Relaxed structures from a DFT study of these cases:
- tetrakis(dimethylamido)hafnium adsorbed on a full inhibitor layer of HCOOH (bound by HCOOH → CHO2* + ½ H2; 6.7 per nm²) on bare Cu(111)
- the reaction Hf(NMe2)4 → C8H23HfN4* + H* (by C-H scission; Hf(NMe2)4 = tetrakis(dimethylamido)hafnium) at a full inhibitor layer of HCOOH (bound by HCOOH → CHO2* + ½ H2; 6.7 per nm²) on bare Cu(111)
- the reaction Hf(NMe2)4 → Hf(NMe2)3* + NMe2* (Hf(NMe2)4 = tetrakis(dimethylamido)hafnium) at a full inhibitor layer of HCOOH (bound by HCOOH → CHO2* + ½ H2; 6.7 per nm²) on bare Cu(111)
- the reaction [CHO2]* + Hf(NMe2)4 → NMe2* + [CHO2]Hf(NMe2)3* (Hf(NMe2)4 = tetrakis(dimethylamido)hafnium) at a full inhibitor layer of HCOOH (bound by HCOOH → CHO2* + ½ H2; 6.7 per nm²) on bare Cu(111)
- tetrakis(dimethylamido)hafnium adsorbed on a full inhibitor layer of HCOOH (bound by HCOOH → CHO2* + ½ H2; 6.7 per nm²), less one molecule per cell, on bare Cu(111)
- the reaction Hf(NMe2)4 → C8H23HfN4* + H* (by C-H scission; Hf(NMe2)4 = tetrakis(dimethylamido)hafnium) at a full inhibitor layer of HCOOH (bound by HCOOH → CHO2* + ½ H2; 6.7 per nm²), less one molecule per cell, on bare Cu(111)

They can include metastable forms and reference structures, such as a clean host or a free molecule. Learned potentials proposed many of the starting structures, and made any amorphous part.

A slab (C9Cu108H9O18), relaxed in r2SCAN+rVV10 with the first 54 atoms held:
144
Lattice="13.0813 0 0 -6.5407 11.3288 0 0 0 22.5" pbc="T T F"
Cu 2.907 0 6
Cu 7.267 0 6
Cu 11.628 0 6
Cu 0.727 1.259 6
Cu 5.087 1.259 6
Cu 9.448 1.259 6
Cu -1.454 2.518 6
Cu 2.907 2.518 6
Cu 7.267 2.518 6
Cu 0.727 3.776 6
Cu 5.087 3.776 6
Cu 9.448 3.776 6
Cu -1.454 5.035 6
Cu 2.907 5.035 6
Cu 7.267 5.035 6
Cu -3.634 6.294 6
Cu 0.727 6.294 6
Cu 5.087 6.294 6
Cu -1.454 7.553 6
Cu 2.907 7.553 6
Cu 7.267 7.553 6
Cu -3.634 8.811 6
Cu 0.727 8.811 6
Cu 5.087 8.811 6
Cu -5.814 10.07 6
Cu -1.453 10.07 6
Cu 2.907 10.07 6
Cu 1.454 0 8.056
Cu 5.814 0 8.056
Cu 10.174 0 8.056
Cu -0.727 1.259 8.056
Cu 3.634 1.259 8.056
Cu 7.994 1.259 8.056
Cu 1.454 2.518 8.056
Cu 5.814 2.518 8.056
Cu 10.174 2.518 8.056
Cu -0.727 3.776 8.056
Cu 3.634 3.776 8.056
Cu 7.994 3.776 8.056
Cu -2.907 5.035 8.056
Cu 1.454 5.035 8.056
Cu 5.814 5.035 8.056
Cu -0.727 6.294 8.056
Cu 3.634 6.294 8.056
Cu 7.994 6.294 8.056
Cu -2.907 7.553 8.056
Cu 1.454 7.553 8.056
Cu 5.814 7.553 8.056
Cu -5.087 8.811 8.056
Cu -0.727 8.811 8.056
Cu 3.634 8.811 8.056
Cu -2.907 10.07 8.056
Cu 1.454 10.07 8.056
Cu 5.814 10.07 8.056
Cu 2.15 1.246 10.092
Cu 6.529 1.242 10.113
Cu 10.91 1.245 10.077
Cu -0.017 2.512 10.121
Cu 4.363 2.502 10.108
Cu 8.721 2.511 10.094
Cu 6.536 3.735 10.092
Cu 2.16 3.765 10.099
Cu 10.895 3.766 10.096
Cu 0.003 5.03 10.147
Cu 4.337 5.002 10.101
Cu 8.698 5.02 10.095
Cu -2.183 6.294 10.105
Cu 6.531 6.273 10.081
Cu 8.714 7.539 10.106
Cu 4.342 7.557 10.094
Cu -2.194 8.801 10.128
Cu 2.158 8.763 10.131
Cu 6.528 8.789 10.115
Cu -0.021 10.02 10.133
Cu -4.349 10.081 10.1
Cu 4.366 10.061 10.096
Cu -2.176 11.313 10.131
Cu 2.167 11.297 10.057
Cu 6.545 11.291 10.103
Cu 2.18 6.274 10.166
Cu -0.018 7.531 10.164
Cu 5.045 6.288 12.047
Cu 2.902 0.045 12.143
Cu 0.682 1.223 12.13
Cu 9.451 1.184 12.056
Cu 2.892 2.489 12.063
Cu 11.541 2.511 12.124
Cu 9.39 3.729 12.116
Cu 5.101 3.753 12.143
Cu -1.41 5.031 12.116
Cu 7.212 4.996 12.097
Cu 9.376 6.295 12.111
Cu 7.213 7.467 12.122
Cu -3.677 8.824 12.113
Cu 5.084 8.839 12.145
Cu -5.788 10.029 12.127
Cu 2.906 10.076 12.074
Cu 0.756 11.288 12.083
Cu 5.087 11.305 12.131
Cu 5.142 1.271 12.166
Cu 7.339 2.432 12.154
Cu 0.703 3.72 12.166
Cu 2.915 4.963 12.178
Cu 0.721 6.283 12.201
Cu 2.949 7.53 12.204
Cu -1.518 7.564 12.18
Cu 0.76 8.811 12.221
Cu -1.453 10.082 12.185
O -2.866 5.011 13.492
O 12.717 0.575 13.878
O 6.216 4.484 13.853
O -4.771 9.414 13.899
O 2.793 0.915 13.974
O 4.947 1.54 14.124
O 11.369 2.349 14.12
O 7.571 2.717 14.12
O 0.894 3.543 14.126
O 2.973 4.407 14.088
O 3.502 7.333 14.131
O 7.366 7.389 14.109
O -1.985 7.751 14.121
O 4.975 9.028 14.125
O -1.733 9.986 14.143
O 0.705 6.411 14.162
O 0.905 8.654 14.19
C 3.832 1.252 14.611
C 12.084 1.436 14.573
C 6.883 3.655 14.564
C 7.838 8.442 14.575
C 1.951 3.955 14.664
C 0.845 7.521 14.73
C 4.269 8.156 14.689
C -1.933 8.878 14.686
C -2.832 5.027 14.837
H -1.799 5.016 15.217
O 9.269 5.047 15.526
H 6.836 3.798 15.648
H 3.733 1.317 15.705
H 12.176 1.341 15.663
H 7.866 8.554 15.668
H 1.997 3.896 15.762
H 0.912 7.5 15.829
H 4.328 8.107 15.787
H -2.084 8.882 15.777

A slab (C17Cu108H33HfN4O18), relaxed in r2SCAN+rVV10 with the first 54 atoms held:
181
Lattice="13.0813 0 0 -6.5407 11.3288 0 0 0 27.5" pbc="T T F"
Cu 2.907 0 6
Cu 7.267 0 6
Cu 11.628 0 6
Cu 0.727 1.259 6
Cu 5.087 1.259 6
Cu 9.448 1.259 6
Cu -1.454 2.518 6
Cu 2.907 2.518 6
Cu 7.267 2.518 6
Cu 0.727 3.776 6
Cu 5.087 3.776 6
Cu 9.448 3.776 6
Cu -1.454 5.035 6
Cu 2.907 5.035 6
Cu 7.267 5.035 6
Cu -3.634 6.294 6
Cu 0.727 6.294 6
Cu 5.087 6.294 6
Cu -1.454 7.553 6
Cu 2.907 7.553 6
Cu 7.267 7.553 6
Cu -3.634 8.811 6
Cu 0.727 8.811 6
Cu 5.087 8.811 6
Cu -5.814 10.07 6
Cu -1.453 10.07 6
Cu 2.907 10.07 6
Cu 1.454 0 8.055
Cu 5.814 0 8.055
Cu 10.174 0 8.055
Cu -0.727 1.259 8.055
Cu 3.634 1.259 8.055
Cu 7.994 1.259 8.055
Cu 1.454 2.518 8.055
Cu 5.814 2.518 8.055
Cu 10.174 2.518 8.055
Cu -0.727 3.776 8.055
Cu 3.634 3.776 8.055
Cu 7.994 3.776 8.055
Cu -2.907 5.035 8.055
Cu 1.454 5.035 8.055
Cu 5.814 5.035 8.055
Cu -0.727 6.294 8.055
Cu 3.634 6.294 8.055
Cu 7.994 6.294 8.055
Cu -2.907 7.553 8.055
Cu 1.454 7.553 8.055
Cu 5.814 7.553 8.055
Cu -5.087 8.811 8.055
Cu -0.727 8.811 8.055
Cu 3.634 8.811 8.055
Cu -2.907 10.07 8.055
Cu 1.454 10.07 8.055
Cu 5.814 10.07 8.055
Cu 2.172 11.306 10.032
Cu 2.188 1.247 10.097
Cu 6.514 1.235 10.112
Cu 10.893 1.226 10.108
Cu -0.028 2.513 10.099
Cu 4.354 2.498 10.11
Cu 8.72 2.501 10.105
Cu 2.15 3.753 10.091
Cu 6.538 3.754 10.07
Cu 10.898 3.758 10.099
Cu -0.002 5.032 10.149
Cu 4.348 5.016 10.109
Cu 8.711 5.03 10.085
Cu -2.179 6.3 10.101
Cu 2.166 6.255 10.091
Cu 6.523 6.278 10.122
Cu 4.366 7.54 10.083
Cu 8.712 7.557 10.111
Cu 2.156 8.808 10.082
Cu 6.524 8.774 10.126
Cu -0.017 10.033 10.145
Cu 4.366 10.05 10.137
Cu -4.346 10.071 10.121
Cu 6.52 11.305 10.079
Cu -0.009 7.539 10.16
Cu -2.202 8.796 10.161
Cu -2.182 11.297 10.158
Cu 0.705 1.23 12.046
Cu 2.902 7.54 12.006
Cu 9.407 1.211 12.119
Cu 2.887 2.526 12.105
Cu 7.28 2.483 12.117
Cu 11.564 2.468 12.14
Cu 9.397 3.711 12.107
Cu 5.114 3.75 12.094
Cu -1.435 5.03 12.107
Cu 2.888 4.99 12.12
Cu 7.255 5.014 12.093
Cu 5.026 6.271 12.148
Cu 9.415 6.315 12.076
Cu 2.898 10.078 12.106
Cu 7.24 10.053 12.071
Cu 0.75 11.321 12.111
Cu 2.862 0.035 12.195
Cu 5.106 1.244 12.178
Cu 0.645 3.71 12.16
Cu 0.752 6.263 12.204
Cu -1.467 7.532 12.191
Cu 7.24 7.504 12.164
Cu -3.695 8.838 12.197
Cu 0.775 8.792 12.21
Cu 5.057 8.79 12.199
Cu -1.43 10.049 12.208
Cu 5.117 11.295 12.192
H 2.181 11.312 13.074
O 10.083 4.973 13.582
O 6.392 3.839 13.755
O 2.955 3.78 13.896
O 2.838 0.493 14.133
O 4.908 1.375 14.146
O 11.297 2.324 14.09
O 1.253 6.398 14.144
O 4.707 6.355 14.103
O 7.536 7.17 14.125
O 11.806 0.134 14.162
O 0.74 3.57 14.164
O -1.554 7.613 14.174
O 1.308 8.648 14.162
O 4.85 8.602 14.168
O -4.134 8.917 14.16
O -1.382 9.859 14.177
C 1.893 3.712 14.601
C 3.863 0.947 14.698
C 11.543 1.244 14.683
C 1.404 7.514 14.697
C 4.76 7.467 14.691
C 8.238 8.04 14.704
C -1.501 8.741 14.73
H 7.263 1.528 14.814
C 9.842 4.866 14.839
C 5.931 3.875 14.951
H 4.865 4.093 15.05
H 1.201 11.093 15.209
O 9.213 3.918 15.314
C 7.767 0.826 15.471
H -2.849 5.68 15.466
H 2.03 3.77 15.692
H 3.836 0.996 15.798
H 11.52 1.279 15.783
H 4.714 7.435 15.792
H 1.653 7.497 15.771
H 8.224 8.027 15.806
H -1.556 8.745 15.831
O 6.603 3.673 15.975
H -1.617 3.617 16.35
N 8.34 1.255 16.52
H 2.358 10.594 16.998
Hf 8.327 3.535 17.325
H 6.828 7.075 17.296
C 8.98 0.281 17.394
C -1.546 3.472 17.427
H 10.03 0.552 17.516
H -0.878 2.612 17.598
H 6.043 1.388 17.656
H 6.082 5.514 17.682
H -3.792 7.328 17.661
N 8.176 5.529 17.848
H -1.029 4.346 17.86
N 10.242 3.264 18.042
C 6.893 6.192 17.954
H -2.876 5.906 18.206
C 9.24 6.41 18.272
H 8.517 0.343 18.381
C 6.025 1.833 18.652
H 5.029 2.285 18.794
N 7.073 2.815 18.807
H 6.708 6.548 18.98
H 9.102 6.744 19.313
H 6.106 1.019 19.391
C 10.435 2.935 19.445
H 11.069 2.041 19.56
H 9.485 2.73 19.939
H -2.146 3.752 19.988
C 6.985 3.433 20.115
H 7.719 4.234 20.218
H 5.988 3.868 20.287
H 7.159 2.706 20.925

A slab (C17Cu108H33HfN4O18), relaxed in r2SCAN+rVV10 with the first 54 atoms held:
181
Lattice="13.0813 0 0 -6.5407 11.3288 0 0 0 27.5" pbc="T T F"
Cu 2.907 0 6
Cu 7.267 0 6
Cu 11.628 0 6
Cu 0.727 1.259 6
Cu 5.087 1.259 6
Cu 9.448 1.259 6
Cu -1.454 2.518 6
Cu 2.907 2.518 6
Cu 7.267 2.518 6
Cu 0.727 3.776 6
Cu 5.087 3.776 6
Cu 9.448 3.776 6
Cu -1.454 5.035 6
Cu 2.907 5.035 6
Cu 7.267 5.035 6
Cu -3.634 6.294 6
Cu 0.727 6.294 6
Cu 5.087 6.294 6
Cu -1.454 7.553 6
Cu 2.907 7.553 6
Cu 7.267 7.553 6
Cu -3.634 8.811 6
Cu 0.727 8.811 6
Cu 5.087 8.811 6
Cu -5.814 10.07 6
Cu -1.453 10.07 6
Cu 2.907 10.07 6
Cu 1.454 0 8.055
Cu 5.814 0 8.055
Cu 10.174 0 8.055
Cu -0.727 1.259 8.055
Cu 3.634 1.259 8.055
Cu 7.994 1.259 8.055
Cu 1.454 2.518 8.055
Cu 5.814 2.518 8.055
Cu 10.174 2.518 8.055
Cu -0.727 3.776 8.055
Cu 3.634 3.776 8.055
Cu 7.994 3.776 8.055
Cu -2.907 5.035 8.055
Cu 1.454 5.035 8.055
Cu 5.814 5.035 8.055
Cu -0.727 6.294 8.055
Cu 3.634 6.294 8.055
Cu 7.994 6.294 8.055
Cu -2.907 7.553 8.055
Cu 1.454 7.553 8.055
Cu 5.814 7.553 8.055
Cu -5.087 8.811 8.055
Cu -0.727 8.811 8.055
Cu 3.634 8.811 8.055
Cu -2.907 10.07 8.055
Cu 1.454 10.07 8.055
Cu 5.814 10.07 8.055
Cu 2.172 11.302 10.031
Cu 2.148 1.248 10.097
Cu 6.529 1.223 10.085
Cu 10.899 1.242 10.096
Cu -0.017 2.516 10.125
Cu 4.347 2.498 10.095
Cu 8.738 2.501 10.081
Cu 2.163 3.758 10.119
Cu 6.523 3.757 10.058
Cu 10.905 3.765 10.1
Cu 4.326 5.022 10.1
Cu 8.708 5.024 10.09
Cu -2.174 6.299 10.103
Cu 6.524 6.281 10.091
Cu 4.347 7.546 10.12
Cu 8.713 7.543 10.092
Cu -2.182 8.802 10.119
Cu 2.168 8.778 10.143
Cu 6.528 8.791 10.115
Cu -4.349 10.08 10.094
Cu 4.356 10.063 10.1
Cu -2.174 11.312 10.124
Cu 6.544 11.292 10.094
Cu 0.002 5.032 10.158
Cu 2.171 6.278 10.174
Cu -0.014 7.538 10.168
Cu -0.004 10.035 10.151
Cu 7.303 2.499 12.047
Cu 2.921 0.034 12.13
Cu 0.681 1.226 12.119
Cu 9.424 1.222 12.117
Cu 5.187 1.28 12.146
Cu 2.892 2.469 12.105
Cu 11.537 2.511 12.149
Cu 5.082 3.718 12.072
Cu 9.393 3.731 12.117
Cu -1.458 5.035 12.113
Cu 7.283 4.969 12.09
Cu 5.042 6.302 12.094
Cu 9.401 6.288 12.085
Cu 7.242 7.485 12.117
Cu -3.658 8.825 12.089
Cu 5.088 8.851 12.145
Cu -5.774 10.032 12.123
Cu 2.907 10.099 12.106
Cu 0.769 11.326 12.13
Cu 5.106 11.316 12.115
Cu 0.686 3.73 12.183
Cu 2.891 4.962 12.182
Cu 0.7 6.292 12.219
Cu 2.941 7.541 12.212
Cu -1.521 7.572 12.194
Cu 0.748 8.809 12.221
Cu -1.444 10.094 12.181
H 2.203 11.32 13.098
O 5.851 5.093 13.591
O -2.753 4.974 13.7
O -0.236 0.606 13.896
O 2.915 1.197 13.91
O -4.782 9.482 13.91
O 5.115 1.581 14.144
O 2.964 4.487 14.125
O 7.375 7.45 14.117
O 4.954 9.087 14.13
O -1.763 10.032 14.143
O 11.407 2.304 14.17
O 0.888 3.611 14.151
O 0.666 6.454 14.189
O 3.459 7.409 14.17
O -2.013 7.795 14.152
O 0.875 8.696 14.202
C 3.973 1.365 14.596
C 12.171 1.416 14.602
C 7.871 8.495 14.585
H 8.765 2.626 14.702
C 1.941 4.026 14.693
C 0.807 7.568 14.75
C 4.222 8.246 14.709
C -1.973 8.931 14.699
C 6.17 5.07 14.831
C -2.407 5.043 14.93
H -1.337 5.202 15.123
O 7.238 4.593 15.234
H 8.735 0.854 15.297
C 8.672 1.922 15.525
H 5.427 5.487 15.525
H 3.851 1.333 15.689
H 12.263 1.302 15.693
H 7.96 8.568 15.677
H 1.98 3.965 15.793
H 0.868 7.554 15.85
H 4.259 8.241 15.812
H -2.147 8.952 15.788
O 9.89 4.941 15.885
H 5.802 2.816 16.386
N 8.483 2.355 16.701
H 4.458 3.677 17.158
H 6.583 8.253 17.237
C 5.429 3.184 17.343
Hf 8.215 4.682 17.257
H 8.367 0.359 17.409
H 10.94 3.248 17.538
H -4.03 8.456 17.514
H 5.822 6.7 17.637
N 7.915 6.672 17.736
C 8.354 1.388 17.781
C 6.654 7.362 17.884
H 5.209 2.305 17.973
N 6.372 4.075 17.978
H -3.111 7.016 17.998
C -4.066 7.533 18.118
H 7.422 1.582 18.313
H 9.168 1.54 18.49
C 10.851 3.63 18.557
H -1.367 4.291 18.74
N 9.6 4.327 18.748
H 6.505 7.72 18.917
H -4.147 7.856 19.169
H 10.961 2.778 19.25
C 5.895 4.439 19.297
H 4.884 4.875 19.253
H 6.55 5.179 19.76
H 5.838 3.569 19.971
C 9.493 4.798 20.111
H 8.614 5.431 20.238
H -2.707 5.396 20.397
H 9.422 3.971 20.835

A slab (C9Cu108H9O18), relaxed in r2SCAN+rVV10 with the first 54 atoms held:
144
Lattice="13.0813 0 0 -6.5407 11.3288 0 0 0 22.5" pbc="T T F"
Cu 2.907 0 6
Cu 7.267 0 6
Cu 11.628 0 6
Cu 0.727 1.259 6
Cu 5.087 1.259 6
Cu 9.448 1.259 6
Cu -1.454 2.518 6
Cu 2.907 2.518 6
Cu 7.267 2.518 6
Cu 0.727 3.776 6
Cu 5.087 3.776 6
Cu 9.448 3.776 6
Cu -1.454 5.035 6
Cu 2.907 5.035 6
Cu 7.267 5.035 6
Cu -3.634 6.294 6
Cu 0.727 6.294 6
Cu 5.087 6.294 6
Cu -1.454 7.553 6
Cu 2.907 7.553 6
Cu 7.267 7.553 6
Cu -3.634 8.811 6
Cu 0.727 8.811 6
Cu 5.087 8.811 6
Cu -5.814 10.07 6
Cu -1.453 10.07 6
Cu 2.907 10.07 6
Cu 1.454 0 8.056
Cu 5.814 0 8.056
Cu 10.174 0 8.056
Cu -0.727 1.259 8.056
Cu 3.634 1.259 8.056
Cu 7.994 1.259 8.056
Cu 1.454 2.518 8.056
Cu 5.814 2.518 8.056
Cu 10.174 2.518 8.056
Cu -0.727 3.776 8.056
Cu 3.634 3.776 8.056
Cu 7.994 3.776 8.056
Cu -2.907 5.035 8.056
Cu 1.454 5.035 8.056
Cu 5.814 5.035 8.056
Cu -0.727 6.294 8.056
Cu 3.634 6.294 8.056
Cu 7.994 6.294 8.056
Cu -2.907 7.553 8.056
Cu 1.454 7.553 8.056
Cu 5.814 7.553 8.056
Cu -5.087 8.811 8.056
Cu -0.727 8.811 8.056
Cu 3.634 8.811 8.056
Cu -2.907 10.07 8.056
Cu 1.454 10.07 8.056
Cu 5.814 10.07 8.056
Cu 2.147 1.25 10.093
Cu 6.532 1.245 10.11
Cu 10.911 1.245 10.077
Cu -0.017 2.514 10.122
Cu 4.356 2.504 10.116
Cu 8.722 2.512 10.096
Cu 6.534 3.736 10.089
Cu 2.165 3.758 10.114
Cu 10.896 3.766 10.096
Cu 0.005 5.03 10.147
Cu 4.336 5.004 10.102
Cu 8.7 5.02 10.094
Cu -2.183 6.294 10.105
Cu 6.529 6.276 10.08
Cu 8.713 7.537 10.103
Cu 4.34 7.555 10.096
Cu -2.192 8.801 10.123
Cu 2.157 8.761 10.13
Cu 6.527 8.789 10.115
Cu -0.019 10.021 10.132
Cu -4.352 10.08 10.092
Cu 4.366 10.059 10.095
Cu -2.173 11.316 10.124
Cu 2.169 11.297 10.056
Cu 6.543 11.29 10.102
Cu 2.179 6.273 10.168
Cu -0.018 7.531 10.164
Cu 5.047 6.288 12.045
Cu 2.902 0.027 12.119
Cu 0.668 1.22 12.126
Cu 9.451 1.185 12.057
Cu 2.89 2.47 12.099
Cu 11.54 2.511 12.124
Cu 9.393 3.733 12.118
Cu 5.105 3.752 12.142
Cu -1.412 5.034 12.116
Cu 7.214 4.999 12.091
Cu 9.376 6.299 12.112
Cu 7.213 7.471 12.123
Cu -3.677 8.823 12.102
Cu 5.082 8.837 12.147
Cu -5.788 10.028 12.128
Cu 2.905 10.076 12.073
Cu 0.76 11.291 12.082
Cu 5.083 11.301 12.131
Cu 5.159 1.27 12.161
Cu 7.343 2.437 12.155
Cu 0.7 3.723 12.168
Cu 2.918 4.959 12.184
Cu 0.718 6.289 12.203
Cu 2.947 7.53 12.207
Cu -1.519 7.569 12.179
Cu 0.756 8.817 12.218
Cu -1.455 10.087 12.181
O -2.865 5.021 13.494
O 12.732 0.59 13.881
O 2.802 1.119 13.891
O 6.198 4.486 13.852
O -4.808 9.454 13.91
O 4.995 1.519 14.14
O 11.365 2.352 14.119
O 7.589 2.747 14.12
O 0.873 3.584 14.127
O 2.954 4.449 14.102
O 3.465 7.368 14.143
O 7.363 7.412 14.107
O -2.006 7.764 14.119
O 4.967 9.039 14.127
O -1.788 10.003 14.135
O 0.681 6.436 14.163
O 0.872 8.679 14.189
C 3.853 1.301 14.585
C 12.084 1.442 14.573
C 6.891 3.679 14.563
C 7.825 8.467 14.579
C 1.923 4.005 14.671
C 0.813 7.548 14.73
C 4.246 8.182 14.695
C -1.978 8.893 14.68
C -2.83 5.065 14.838
H -1.798 5.03 15.218
O 9.272 5.135 15.527
H 6.86 3.837 15.646
H 3.724 1.282 15.676
H 12.166 1.343 15.664
H 7.866 8.562 15.674
H 1.955 3.966 15.771
H 0.872 7.528 15.83
H 4.304 8.139 15.794
H -2.143 8.899 15.769
